Relaxed structures from a DFT study of Ruddlesden-Popper Ba3Zr2O7; (001) film at -2% biaxial strain

They can include metastable forms, forms that only their symmetry keeps from distorting, and reference structures, such as a clean host or a free molecule. Many lattices were held, and may come from another functional. Learned potentials proposed many of the starting structures, and made any amorphous part.

A crystal, started in the Ruddlesden–Popper n = 2 structure (Ba3Zr2O7), loosely relaxed in PBEsol while clamped as a (001) film:
{"group": "I4/mmm", "cell": {"a": 4.098, "c": 21.944}, "sites": [["Ba", "2a", 0, 0, 0], ["Ba", "4e", 0, 0, 0.1867], ["O", "2b", 0, 0, 0.5], ["O", "4e", 0, 0, 0.3066], ["O", "8g", 0, 0.5, 0.0962], ["Zr", "4e", 0, 0, 0.4027]]}

A crystal, started in the Ruddlesden–Popper n = 2 structure (Ba3Zr2O7), relaxed in PBEsol while clamped as a (001) film:
{"group": "Ccce", "origin": 2, "cell": {"a": 5.796, "b": 22.06, "c": 5.796}, "sites": [["Ba", "4a", 0, 0.25, 0.25], ["Ba", "8f", 0, 0.0628, 0.25], ["O", "4b", 0, 0.25, 0.75], ["O", "8f", 0, 0.0576, 0.75], ["O", "16i", 0.2209, 0.154, 0.4709], ["Zr", "8f", 0, 0.1531, 0.75]]}

A crystal, started in the Ruddlesden–Popper n = 2 structure (Ba3Zr2O7), relaxed in r2SCAN+rVV10 while clamped as a (001) film:
{"group": "Ccce", "origin": 2, "cell": {"a": 5.809, "b": 22.148, "c": 5.809}, "sites": [["Ba", "4a", 0, 0.25, 0.25], ["Ba", "8f", 0, 0.0627, 0.25], ["O", "4b", 0, 0.25, 0.75], ["O", "8f", 0, 0.0576, 0.75], ["O", "16i", 0.2283, 0.1541, 0.4783], ["Zr", "8f", 0, 0.1532, 0.75]]}

A crystal, started in the Ruddlesden–Popper n = 2 structure (Ba3Zr2O7), relaxed in LDA while clamped as a (001) film:
{"group": "Ccce", "origin": 2, "cell": {"a": 5.751, "b": 21.897, "c": 5.751}, "sites": [["Ba", "4a", 0, 0.25, 0.25], ["Ba", "8f", 0, 0.0626, 0.25], ["O", "4b", 0, 0.25, 0.75], ["O", "8f", 0, 0.0575, 0.75], ["O", "16i", 0.2181, 0.1541, 0.4681], ["Zr", "8f", 0, 0.1531, 0.75]]}
